Relaxed structures: F-43m ScPtSb(110) on I-42m Zr3GeO8(101)

3 cells of ScPtSb(110) on 3 of Zr3GeO8(101), with [001] along [11-1]; the film is strained by +3.1% and −0.9% in the plane and −0.5% along its normal. The learned potential PET-MAD placed the film on the substrate, for up to three pairs of terminations. DFT then relaxed up to 6 Å on each side of the interface, with the rest of the substrate held and the rest of the film rigid, and the same atoms of each slab alone.

The interface (12 Ge, 96 O, 30 Pt, 30 Sb, 30 Sc and 36 Zr atoms), relaxed in r2SCAN+rVV10:
234
Lattice="-2.5044 5.7962 0 -12.5221 -5.7962 0 0 0 53.76" pbc="T T F"
O -14.022 -0.869 7.015
O -9.013 -0.869 7.015
O -4.004 -0.869 7.015
Zr -12.691 0.657 7.602
Zr -7.682 0.657 7.602
Zr -2.673 0.657 7.602
O -10.977 1.69 7.572
O -5.968 1.69 7.572
O -0.959 1.69 7.572
O -10.918 -3.159 7.786
O -8.414 2.637 7.786
O -3.405 2.637 7.786
Ge -10.004 -1.688 8.219
Ge -4.996 -1.688 8.219
Ge -2.491 4.108 8.219
O -11.368 -0.617 8.733
O -6.359 -0.617 8.733
O -1.35 -0.617 8.733
O -13.651 0.505 9.29
O -8.642 0.505 9.29
O -3.633 0.505 9.29
Zr -12.635 -3.873 9.353
Zr -10.13 1.923 9.353
Zr -5.121 1.923 9.353
O -13.947 -2.076 9.624
O -8.938 -2.076 9.624
O -6.434 3.72 9.624
O -11.533 -2.57 10.513
O -6.524 -2.57 10.513
O -4.02 3.226 10.513
Zr -12.533 -0.675 10.735
Zr -7.524 -0.675 10.735
Zr -2.515 -0.675 10.735
O -11.466 1.243 10.757
O -6.457 1.243 10.757
O -1.448 1.243 10.757
O -11.297 -5.012 11.744
O -8.793 0.784 11.744
O -3.784 0.784 11.744
Zr -10.052 -3.097 11.822
Zr -7.547 2.7 11.822
Zr -2.538 2.7 11.822
O -13.508 -1.77 12.299
O -8.499 -1.77 12.299
O -5.994 4.027 12.299
O -11.087 -0.921 12.391
O -6.078 -0.921 12.391
O -3.573 4.875 12.391
Ge -12.522 -5.411 12.95
Ge -10.018 0.386 12.95
Ge -5.009 0.386 12.95
O -11.087 1.692 13.51
O -6.078 1.692 13.51
O -1.069 1.692 13.51
O -11.003 -3.256 13.602
O -8.499 2.541 13.602
O -3.49 2.541 13.602
Zr -12.522 -1.971 14.08
Zr -7.513 -1.971 14.08
Zr -5.009 3.825 14.08
O -13.957 0.002 14.319
O -8.949 0.002 14.319
O -3.94 0.002 14.319
O -11.537 -0.457 15.038
O -6.528 -0.457 15.038
O -1.519 -0.457 15.038
Zr -10.018 -4.329 15.209
Zr -7.513 1.468 15.209
Zr -2.504 1.468 15.209
O -9.032 -2.404 15.38
O -6.528 3.392 15.38
O -1.519 3.392 15.38
O -11.453 -2.863 16.099
O -6.444 -2.863 16.099
O -3.94 2.933 16.099
Zr -10.018 -0.889 16.338
Zr -5.009 -0.889 16.338
Zr -2.504 4.907 16.338
O -13.508 0.395 16.816
O -8.499 0.395 16.816
O -3.49 0.395 16.816
O -11.087 1.243 16.908
O -6.078 1.243 16.908
O -1.069 1.243 16.908
Ge -12.522 -3.246 17.468
Ge -7.513 -3.246 17.468
Ge -5.009 2.55 17.468
O -13.591 -1.94 18.027
O -8.582 -1.94 18.027
O -6.078 3.857 18.027
O -11.003 -1.091 18.119
O -5.994 -1.091 18.119
O -3.49 4.705 18.119
Zr -12.522 0.193 18.597
Zr -7.513 0.193 18.597
Zr -2.504 0.193 18.597
O -11.453 -3.629 18.837
O -8.949 2.167 18.837
O -3.94 2.167 18.837
O -9.026 -4.113 19.554
O -6.519 1.722 19.576
O -1.518 1.692 19.562
Zr -10.001 -2.176 19.717
Zr -5.014 -2.151 19.717
Zr -2.491 3.624 19.712
O -14.066 -0.24 19.843
O -9.057 -0.233 19.841
O -4.01 -0.226 19.923
O -11.433 -0.719 20.626
O -6.436 -0.684 20.582
O -3.891 5.136 20.683
Zr -12.514 -4.536 20.881
Zr -10.02 1.263 20.878
Zr -5.046 1.271 20.896
O -10.966 -3.288 21.346
O -8.484 2.556 21.317
O -3.513 2.585 21.327
O -13.562 -2.449 21.402
O -8.513 -2.435 21.357
O -6.076 3.443 21.492
Ge -12.462 -1.188 21.985
Ge -7.457 -1.141 21.965
Ge -2.473 -1.074 22.007
O -13.653 0.073 22.38
O -8.567 0.168 22.383
O -3.527 0.245 22.549
O -10.979 1.081 22.746
O -6.062 1.099 22.708
O -0.882 1.182 22.834
Zr -2.561 2.389 23.113
Zr -7.529 2.516 23.124
Zr -10.001 -3.392 23.174
O -6.23 -1.447 23.202
O -11.364 -1.56 23.312
O -3.925 4.393 23.4
O -8.944 -1.985 23.973
O -14.054 -1.978 24.126
Zr -9.839 -0.184 24.052
Zr -14.841 -0.117 24.088
Zr -4.954 0.005 24.194
O -4.231 2.054 24.187
O -6.55 3.906 24.404
O -8.687 1.673 24.499
O -10.792 -4.635 24.712
Sc -4.772 3.586 25.415
Pt -1.863 3.859 26.325
Sb -7.367 -0.944 26.509
Sc -12.739 0.393 26.508
Sb -2.952 0.98 26.478
Sc -8.592 1.952 26.475
Pt -5.794 1.284 26.604
Pt -10.117 -0.259 26.724
Sb -11.635 -2.43 26.798
Sc -1.143 2.114 28.642
Sb -6.396 3.065 28.625
Sb -2.386 5.029 28.624
Pt -10.912 -4.175 28.796
Pt -6.644 -2.306 28.808
Sc -9.37 -1.813 28.828
Pt -2.531 -0.328 28.803
Sc -5.204 0.065 28.762
Sb -10.672 1.208 28.837
Sc -12.782 0.135 30.938
Pt -1.701 3.554 30.918
Sc -4.402 3.988 30.936
Sb -11.515 -2.693 30.983
Sb -7.299 -0.782 30.974
Pt -10.035 -0.321 31.003
Sb -3.12 1.146 30.955
Pt -5.84 1.597 30.961
Sc -8.53 2.065 30.965
Pt -10.864 -4.188 33.178
Pt -6.69 -2.255 33.178
Sc -9.407 -1.782 33.179
Pt -2.516 -0.323 33.178
Sc -5.233 0.15 33.179
Sb -10.648 1.153 33.178
Sc -1.059 2.082 33.179
Sb -6.474 3.085 33.178
Sb -2.3 5.017 33.178
Sb -11.483 -2.711 35.407
Sb -7.309 -0.779 35.407
Pt -10.029 -0.323 35.407
Sc -12.746 0.15 35.408
Sb -3.134 1.153 35.407
Pt -5.855 1.609 35.407
Sc -8.572 2.082 35.408
Pt -1.681 3.541 35.407
Sc -4.398 4.014 35.408
Pt -10.864 -4.188 37.636
Pt -6.69 -2.255 37.636
Sc -9.407 -1.782 37.637
Pt -2.516 -0.323 37.636
Sc -5.233 0.15 37.637
Sb -10.648 1.153 37.636
Sc -1.059 2.082 37.637
Sb -6.474 3.085 37.636
Sb -2.3 5.017 37.636
Sb -11.483 -2.711 39.865
Sb -7.309 -0.779 39.865
Pt -10.029 -0.323 39.865
Sc -12.746 0.15 39.866
Sb -3.134 1.153 39.865
Pt -5.855 1.609 39.865
Sc -8.572 2.082 39.866
Pt -1.681 3.541 39.865
Sc -4.398 4.014 39.866
Pt -10.864 -4.188 42.094
Pt -6.69 -2.255 42.094
Sc -9.407 -1.782 42.095
Pt -2.516 -0.323 42.094
Sc -5.233 0.15 42.095
Sb -10.648 1.153 42.094
Sc -1.059 2.082 42.095
Sb -6.474 3.085 42.094
Sb -2.3 5.017 42.094
Sb -11.48 -2.701 44.315
Sb -7.306 -0.769 44.315
Pt -10.021 -0.34 44.313
Sc -12.737 0.127 44.332
Sb -3.132 1.163 44.315
Pt -5.847 1.592 44.313
Sc -8.563 2.059 44.332
Pt -1.673 3.524 44.313
Sc -4.389 3.991 44.332
Pt -10.812 -4.268 46.367
Pt -6.638 -2.336 46.367
Sc -9.351 -1.871 46.431
Pt -2.464 -0.404 46.367
Sc -5.177 0.061 46.431
Sc -1.003 1.993 46.431
Sb -10.581 1.068 46.723
Sb -6.407 3 46.723
Sb -2.233 4.933 46.723

The strained slab of F-43m ScPtSb(110) alone (30 Pt, 30 Sb and 30 Sc atoms), relaxed in r2SCAN+rVV10:
90
Lattice="-2.5044 5.7962 0 -12.5221 -5.7962 0 0 0 33.6" pbc="T T F"
Sb -11.379 -2.814 6.609
Sb -7.205 -0.882 6.609
Sb -3.031 1.05 6.609
Sc -12.655 0.068 6.898
Sc -8.481 2 6.898
Sc -4.307 3.932 6.898
Pt -9.951 -0.353 6.983
Pt -5.777 1.579 6.983
Pt -1.603 3.511 6.983
Pt -10.82 -4.226 9.035
Pt -6.646 -2.294 9.035
Sc -9.38 -1.796 8.985
Pt -2.472 -0.362 9.035
Sc -5.206 0.137 8.985
Sb -10.628 1.181 9.018
Sc -1.032 2.069 8.985
Sb -6.454 3.113 9.018
Sb -2.28 5.045 9.018
Sb -11.458 -2.706 11.223
Sb -7.284 -0.774 11.223
Pt -10.005 -0.31 11.234
Sc -12.716 0.143 11.239
Sb -3.11 1.158 11.223
Pt -5.83 1.622 11.234
Sc -8.542 2.075 11.239
Pt -1.656 3.554 11.234
Sc -4.368 4.007 11.239
Pt -10.842 -4.176 13.451
Pt -6.668 -2.243 13.451
Sc -9.386 -1.77 13.451
Pt -2.494 -0.311 13.451
Sc -5.212 0.162 13.451
Sb -10.627 1.165 13.45
Sc -1.038 2.094 13.451
Sb -6.453 3.097 13.45
Sb -2.278 5.029 13.45
Sb -11.461 -2.699 15.68
Sb -7.287 -0.767 15.68
Pt -10.008 -0.311 15.68
Sc -12.725 0.162 15.681
Sb -3.113 1.165 15.68
Pt -5.834 1.621 15.68
Sc -8.551 2.094 15.681
Pt -1.66 3.553 15.68
Sc -4.377 4.026 15.681
Pt -10.842 -4.176 17.909
Pt -6.668 -2.243 17.909
Sc -9.386 -1.77 17.91
Pt -2.494 -0.311 17.909
Sc -5.212 0.162 17.91
Sb -10.627 1.165 17.909
Sc -1.038 2.094 17.91
Sb -6.453 3.097 17.909
Sb -2.278 5.029 17.909
Sb -11.461 -2.699 20.138
Sb -7.287 -0.767 20.138
Pt -10.008 -0.311 20.138
Sc -12.725 0.162 20.139
Sb -3.113 1.165 20.138
Pt -5.834 1.621 20.138
Sc -8.551 2.094 20.139
Pt -1.66 3.553 20.138
Sc -4.377 4.026 20.139
Pt -10.842 -4.176 22.367
Pt -6.668 -2.243 22.367
Sc -9.386 -1.77 22.368
Pt -2.494 -0.311 22.367
Sc -5.212 0.162 22.368
Sb -10.627 1.165 22.367
Sc -1.038 2.094 22.368
Sb -6.453 3.097 22.367
Sb -2.278 5.029 22.367
Sb -11.459 -2.689 24.588
Sb -7.285 -0.757 24.588
Pt -10 -0.328 24.586
Sc -12.716 0.139 24.605
Sb -3.111 1.175 24.588
Pt -5.826 1.604 24.586
Sc -8.542 2.071 24.605
Pt -1.652 3.536 24.586
Sc -4.367 4.003 24.605
Pt -10.791 -4.256 26.64
Pt -6.616 -2.324 26.64
Pt -2.442 -0.392 26.64
Sc -9.33 -1.859 26.704
Sc -5.156 0.073 26.704
Sc -0.982 2.005 26.704
Sb -10.56 1.08 26.996
Sb -6.386 3.012 26.996
Sb -2.212 4.945 26.996

The interface (12 Ge, 96 O, 30 Pt, 30 Sb, 30 Sc and 36 Zr atoms), relaxed in r2SCAN+rVV10:
234
Lattice="-2.5044 5.7962 0 -12.5221 -5.7962 0 0 0 53.76" pbc="T T F"
O -11.058 -4.272 7.027
O -8.553 1.524 7.027
O -3.545 1.524 7.027
O -11.574 -0.954 7.36
O -6.565 -0.954 7.36
O -4.061 4.842 7.36
Zr -12.232 -2.787 7.691
Zr -7.223 -2.787 7.691
Zr -4.718 3.009 7.691
O -13.842 -1.387 8.364
O -8.833 -1.387 8.364
O -3.824 -1.387 8.364
Zr -12.566 0.457 8.394
Zr -7.557 0.457 8.394
Zr -2.548 0.457 8.394
O -10.952 1.756 8.857
O -5.943 1.756 8.857
O -0.935 1.756 8.857
O -11.088 -2.951 9.318
O -8.583 2.845 9.318
O -3.574 2.845 9.318
Ge -9.916 -1.658 9.718
Ge -4.907 -1.658 9.718
Ge -2.403 4.138 9.718
O -11.044 -0.433 10.274
O -6.035 -0.433 10.274
O -1.027 -0.433 10.274
O -13.5 0.383 10.284
O -8.491 0.383 10.284
O -3.483 0.383 10.284
Zr -12.533 -4.151 10.796
Zr -10.029 1.646 10.796
Zr -5.02 1.646 10.796
O -13.91 -2.191 11.048
O -8.901 -2.191 11.048
O -6.397 3.605 11.048
O -11.559 -2.633 11.825
O -6.55 -2.633 11.825
O -4.046 3.163 11.825
Zr -12.507 -0.692 11.952
Zr -7.498 -0.692 11.952
Zr -2.49 -0.692 11.952
O -11.539 1.228 12.104
O -6.53 1.228 12.104
O -1.521 1.228 12.104
O -11.453 -5.027 12.828
O -8.949 0.769 12.828
O -3.94 0.769 12.828
Zr -10.018 -3.054 13.068
Zr -7.513 2.743 13.068
Zr -2.504 2.743 13.068
O -13.508 -1.77 13.546
O -8.499 -1.77 13.546
O -5.994 4.027 13.546
O -11.087 -0.921 13.638
O -6.078 -0.921 13.638
O -3.573 4.875 13.638
Ge -12.522 -5.411 14.197
Ge -10.018 0.386 14.197
Ge -5.009 0.386 14.197
O -11.003 -3.256 14.849
O -11.087 1.692 14.757
O -6.078 1.692 14.757
O -1.069 1.692 14.757
O -8.499 2.541 14.849
O -3.49 2.541 14.849
Zr -12.522 -1.971 15.327
Zr -7.513 -1.971 15.327
Zr -5.009 3.825 15.327
O -13.957 0.002 15.566
O -8.949 0.002 15.566
O -3.94 0.002 15.566
O -11.537 -0.457 16.285
O -6.528 -0.457 16.285
O -1.519 -0.457 16.285
Zr -10.018 -4.329 16.456
Zr -7.513 1.468 16.456
Zr -2.504 1.468 16.456
O -9.032 -2.404 16.627
O -6.528 3.392 16.627
O -1.519 3.392 16.627
O -11.453 -2.863 17.346
O -6.444 -2.863 17.346
O -3.94 2.933 17.346
Zr -10.018 -0.889 17.585
Zr -5.009 -0.889 17.585
Zr -2.504 4.907 17.585
O -13.508 0.395 18.063
O -8.499 0.395 18.063
O -3.49 0.395 18.063
O -11.087 1.243 18.155
O -6.078 1.243 18.155
O -1.069 1.243 18.155
Ge -12.522 -3.246 18.715
Ge -7.513 -3.246 18.715
Ge -5.009 2.55 18.715
O -13.579 -1.934 19.244
O -8.562 -1.936 19.298
O -6.094 3.841 19.283
O -3.509 4.693 19.349
O -10.964 -1.062 19.394
O -5.996 -1.055 19.402
Zr -12.517 0.201 19.831
Zr -2.493 0.216 19.85
Zr -7.552 0.209 19.86
O -11.406 -3.617 20.048
O -3.926 2.131 20.03
O -8.918 2.164 20.055
O -9.01 -4.097 20.843
O -6.533 1.736 20.84
O -1.471 1.719 20.77
Zr -2.498 3.631 20.927
Zr -9.998 -2.167 21.014
Zr -5.013 -2.144 20.981
O -14.04 -0.272 21.072
O -4.013 -0.244 21.156
O -8.983 -0.25 21.251
O -3.955 5.103 21.844
O -11.418 -0.789 21.904
O -6.416 -0.679 21.943
Zr -12.493 -4.59 22.111
Zr -5.032 1.228 22.066
Zr -10.069 1.237 22.177
O -3.515 2.474 22.393
O -10.989 -3.27 22.562
O -8.486 2.478 22.601
O -13.67 -2.364 22.716
O -6.124 3.583 22.816
O -8.548 -2.386 22.859
Ge -12.443 -1.192 23.299
Ge -2.365 -1.015 23.345
Ge -7.396 -1.126 23.37
O -13.458 0.201 23.648
O -0.928 1.118 23.835
O -10.997 0.948 23.868
O -3.417 0.311 23.99
O -5.754 1.304 24.008
Zr -2.477 2.285 24.105
O -8.312 0.127 24.222
Zr -10.11 -3.814 24.34
Zr -7.371 2.516 24.28
O -3.626 4.083 24.353
O -6.023 -1.409 24.524
O -11.683 -1.97 24.724
Sc -5.047 0.093 25.502
Sc -8.939 -0.391 26.264
Pt -2.986 3.716 26.39
Sb -11.753 -5.239 26.543
Sb -7.746 -3.277 26.484
Sc -12.764 -2.314 26.496
Sb -5.765 3.913 26.703
Pt -11.563 0.177 26.763
Pt -7.642 1.817 26.779
Sc -1.236 -0.468 28.644
Sb -2.543 2.328 28.565
Sb -10.861 -1.458 28.75
Pt -3.963 -0.062 28.668
Sb -6.659 0.37 28.714
Sc -9.647 -4.29 28.816
Pt -12.357 -3.817 28.797
Sc -5.475 -2.383 28.789
Pt -8.189 -1.895 28.762
Sb -11.729 -5.35 30.944
Sb -7.528 -3.405 30.944
Sc -12.974 -2.388 30.941
Sb -3.337 -1.469 30.915
Sc -8.779 -0.452 30.949
Sc -4.57 1.453 30.866
Pt -3.147 3.835 30.879
Pt -11.495 -0.002 30.971
Pt -7.296 1.93 30.954
Pt -12.315 -3.872 33.15
Pt -8.141 -1.94 33.15
Sb -10.862 -1.484 33.15
Pt -3.967 -0.008 33.15
Sb -6.688 0.448 33.15
Sb -2.514 2.38 33.15
Sc -9.598 -4.345 33.151
Sc -5.424 -2.413 33.151
Sc -1.25 -0.481 33.151
Sb -11.697 -5.348 35.379
Sb -7.522 -3.416 35.379
Sc -12.937 -2.413 35.38
Sb -3.348 -1.484 35.379
Sc -8.763 -0.481 35.38
Pt -11.481 -0.008 35.379
Sc -4.589 1.451 35.38
Pt -7.306 1.924 35.379
Pt -3.133 3.856 35.379
Sc -9.598 -4.345 37.609
Pt -12.315 -3.872 37.608
Sc -5.424 -2.413 37.609
Pt -8.141 -1.94 37.608
Sb -10.862 -1.484 37.608
Sc -1.25 -0.481 37.609
Pt -3.967 -0.008 37.608
Sb -6.688 0.448 37.608
Sb -2.514 2.38 37.608
Sb -11.697 -5.348 39.837
Sb -7.522 -3.416 39.837
Sc -12.937 -2.413 39.838
Sb -3.348 -1.484 39.837
Sc -8.763 -0.481 39.838
Pt -11.481 -0.008 39.837
Sc -4.589 1.451 39.838
Pt -7.306 1.924 39.837
Pt -3.133 3.856 39.837
Sc -9.598 -4.345 42.067
Pt -12.315 -3.872 42.066
Sc -5.424 -2.413 42.067
Pt -8.141 -1.94 42.066
Sb -10.862 -1.484 42.066
Sc -1.25 -0.481 42.067
Pt -3.967 -0.008 42.066
Sb -6.688 0.448 42.066
Sb -2.514 2.38 42.066
Sb -11.699 -5.358 44.287
Sb -7.525 -3.426 44.287
Sc -12.947 -2.39 44.304
Sb -3.351 -1.494 44.287
Sc -8.773 -0.458 44.304
Pt -11.488 0.009 44.285
Sc -4.599 1.474 44.304
Pt -7.314 1.941 44.285
Pt -3.14 3.873 44.285
Pt -12.367 -3.791 46.339
Pt -8.193 -1.859 46.339
Pt -4.019 0.073 46.339
Sc -9.654 -4.256 46.403
Sc -5.48 -2.324 46.403
Sc -1.306 -0.392 46.403
Sb -10.928 -1.4 46.695
Sb -6.754 0.532 46.695
Sb -2.58 2.464 46.695

The interface (12 Ge, 96 O, 30 Pt, 30 Sb, 30 Sc and 36 Zr atoms), relaxed in r2SCAN+rVV10:
234
Lattice="-2.5044 5.7962 0 -12.5221 -5.7962 0 0 0 53.76" pbc="T T F"
O -11.461 -3.133 6.888
O -8.957 2.664 6.888
O -3.948 2.664 6.888
Ge -10.463 -2.103 7.825
Ge -5.454 -2.103 7.825
Ge -2.949 3.693 7.825
O -10.941 -0.425 8.01
O -5.932 -0.425 8.01
O -0.923 -0.425 8.01
O -13.436 0.328 8.093
O -8.428 0.328 8.093
O -3.419 0.328 8.093
Zr -12.431 -4.327 8.428
O -13.862 -2.368 8.447
O -8.853 -2.368 8.447
Zr -9.926 1.469 8.428
Zr -4.917 1.469 8.428
O -6.348 3.428 8.447
O -11.407 -2.605 9.397
O -6.398 -2.605 9.397
O -3.894 3.191 9.397
Zr -12.541 -0.625 9.557
Zr -7.533 -0.625 9.557
Zr -2.524 -0.625 9.557
O -11.505 1.213 9.854
O -6.496 1.213 9.854
O -1.487 1.213 9.854
O -11.475 -4.995 10.53
O -8.97 0.801 10.53
O -3.962 0.801 10.53
Zr -9.96 -3.103 10.827
Zr -7.456 2.693 10.827
Zr -2.447 2.693 10.827
O -13.468 -1.792 11.171
O -8.459 -1.792 11.171
O -5.955 4.005 11.171
O -11.072 -0.944 11.371
O -6.064 -0.944 11.371
O -3.559 4.852 11.371
Ge -12.535 -5.424 11.89
Ge -10.031 0.372 11.89
Ge -5.022 0.372 11.89
O -11.003 -3.256 12.547
O -11.087 1.692 12.455
O -6.078 1.692 12.455
O -1.069 1.692 12.455
O -8.499 2.541 12.547
O -3.49 2.541 12.547
Zr -12.522 -1.971 13.025
Zr -7.513 -1.971 13.025
Zr -5.009 3.825 13.025
O -13.957 0.002 13.264
O -8.949 0.002 13.264
O -3.94 0.002 13.264
O -11.537 -0.457 13.983
O -6.528 -0.457 13.983
O -1.519 -0.457 13.983
Zr -10.018 -4.329 14.154
Zr -7.513 1.468 14.154
Zr -2.504 1.468 14.154
O -9.032 -2.404 14.325
O -6.528 3.392 14.325
O -1.519 3.392 14.325
O -11.453 -2.863 15.044
O -6.444 -2.863 15.044
O -3.94 2.933 15.044
Zr -10.018 -0.889 15.283
Zr -5.009 -0.889 15.283
Zr -2.504 4.907 15.283
O -13.508 0.395 15.761
O -8.499 0.395 15.761
O -3.49 0.395 15.761
O -11.087 1.243 15.853
O -6.078 1.243 15.853
O -1.069 1.243 15.853
Ge -12.522 -3.246 16.413
Ge -7.513 -3.246 16.413
Ge -5.009 2.55 16.413
O -13.591 -1.94 16.972
O -8.582 -1.94 16.972
O -6.078 3.857 16.972
O -11.003 -1.091 17.064
O -5.994 -1.091 17.064
O -3.49 4.705 17.064
Zr -12.522 0.193 17.542
Zr -7.513 0.193 17.542
Zr -2.504 0.193 17.542
O -11.453 -3.629 17.781
O -8.949 2.167 17.781
O -3.94 2.167 17.781
O -9.032 -4.089 18.5
O -6.528 1.707 18.5
O -1.519 1.707 18.5
Zr -10.018 -2.164 18.671
Zr -5.009 -2.164 18.671
Zr -2.504 3.632 18.671
O -14.041 -0.24 18.842
O -9.032 -0.24 18.842
O -4.023 -0.24 18.842
O -11.502 -0.737 19.489
O -6.413 -0.694 19.628
O -3.912 5.14 19.567
Zr -10.001 1.279 19.722
Zr -12.511 -4.499 19.841
Zr -5.029 1.256 19.873
O -10.995 -3.235 20.279
O -8.503 2.546 20.259
O -3.507 2.597 20.306
O -8.547 -2.406 20.373
O -13.641 -2.309 20.422
O -6.073 3.381 20.375
Ge -2.525 -1.073 20.857
Ge -12.576 -0.962 20.877
Ge -7.443 -1.16 21.019
O -3.636 0.184 21.364
O -11.029 0.931 21.411
O -8.526 0.188 21.463
O -13.69 0.296 21.452
O -5.959 1.116 21.732
O -1.087 1.267 21.712
Zr -9.953 -3.526 22.091
Zr -7.615 2.261 22.052
Zr -2.547 2.689 22.096
O -3.929 4.426 22.238
O -6.33 -1.568 22.337
O -11.575 -1.482 22.265
O -8.94 -2 22.997
Zr -10.035 -0.075 23.049
Zr -4.729 -0.019 23.21
O -6.667 3.609 23.235
O -14.209 -1.538 23.306
Zr -0.294 0.335 23.346
O -3.942 2.095 23.379
O -11.466 -3.888 23.468
O -8.847 1.637 23.562
O -11.393 1.319 23.767
O -2.793 -0.195 24.062
Zr -12.478 -2.204 24.196
Zr -4.99 3.657 24.237
Zr -7.766 -2.938 24.49
O -1.169 1.92 24.545
O -5.881 0.637 24.64
O -10.73 -1.206 24.657
O -8.101 -1.266 25.613
Sc -6.64 -0.025 26.287
Sc -1.911 2.157 26.424
Sc -10.053 -1.414 26.524
Sb -3.096 5.064 26.5
Sb -7.423 3.271 26.569
Pt -13.024 -1.202 26.727
Sb -11.796 1.336 26.706
Pt -9.114 1.187 26.829
Pt -4.669 2.868 26.78
Sb -12.384 -2.598 28.837
Pt -1.345 0.837 28.803
Sb -4.097 1.253 28.796
Sc -5.342 4.266 28.821
Pt -5.569 -1.052 28.855
Sb -8.29 -0.538 28.911
Sc -13.673 0.392 28.868
Sc -9.542 2.423 28.931
Pt -9.724 -2.95 28.955
Sc -1.986 2.303 31.014
Sc -10.342 -1.501 31.105
Pt -13.064 -1.083 31.08
Sc -6.157 0.409 31.059
Pt -8.874 0.898 31.123
Sb -11.608 1.324 31.102
Pt -4.696 2.794 31.066
Sb -7.413 3.277 31.075
Sb -3.252 5.173 31.055
Pt -9.71 -2.994 33.296
Sb -12.431 -2.538 33.296
Pt -5.536 -1.062 33.296
Sb -8.257 -0.606 33.296
Sc -13.671 0.397 33.297
Pt -1.362 0.87 33.296
Sb -4.083 1.326 33.296
Sc -9.497 2.329 33.297
Sc -5.323 4.261 33.297
Sc -10.332 -1.535 35.526
Pt -13.05 -1.062 35.525
Sc -6.158 0.397 35.526
Pt -8.876 0.87 35.525
Sb -11.596 1.326 35.525
Sc -1.984 2.329 35.526
Pt -4.701 2.802 35.525
Sb -7.422 3.258 35.525
Sb -3.248 5.19 35.525
Pt -9.71 -2.994 37.754
Sb -12.431 -2.538 37.754
Pt -5.536 -1.062 37.754
Sb -8.257 -0.606 37.754
Sc -13.671 0.397 37.755
Pt -1.362 0.87 37.754
Sb -4.083 1.326 37.754
Sc -9.497 2.329 37.755
Sc -5.323 4.261 37.755
Sc -10.332 -1.535 39.984
Pt -13.05 -1.062 39.983
Sc -6.158 0.397 39.984
Pt -8.876 0.87 39.983
Sb -11.596 1.326 39.983
Sc -1.984 2.329 39.984
Pt -4.701 2.802 39.983
Sb -7.422 3.258 39.983
Sb -3.248 5.19 39.983
Pt -9.71 -2.994 42.212
Sb -12.431 -2.538 42.212
Pt -5.536 -1.062 42.212
Sb -8.257 -0.606 42.212
Sc -13.671 0.397 42.213
Pt -1.362 0.87 42.212
Sb -4.083 1.326 42.212
Sc -9.497 2.329 42.213
Sc -5.323 4.261 42.213
Pt -13.057 -1.045 44.431
Pt -8.883 0.887 44.431
Sb -11.598 1.315 44.433
Pt -4.709 2.819 44.431
Sb -7.424 3.248 44.433
Sb -3.25 5.18 44.433
Sc -10.342 -1.512 44.45
Sc -6.168 0.42 44.45
Sc -1.994 2.352 44.45
Pt -9.762 -2.914 46.486
Pt -5.588 -0.982 46.486
Sc -13.727 0.485 46.549
Pt -1.414 0.95 46.486
Sc -9.553 2.417 46.549
Sc -5.379 4.349 46.549
Sb -12.497 -2.454 46.841
Sb -8.323 -0.522 46.841
Sb -4.149 1.41 46.841
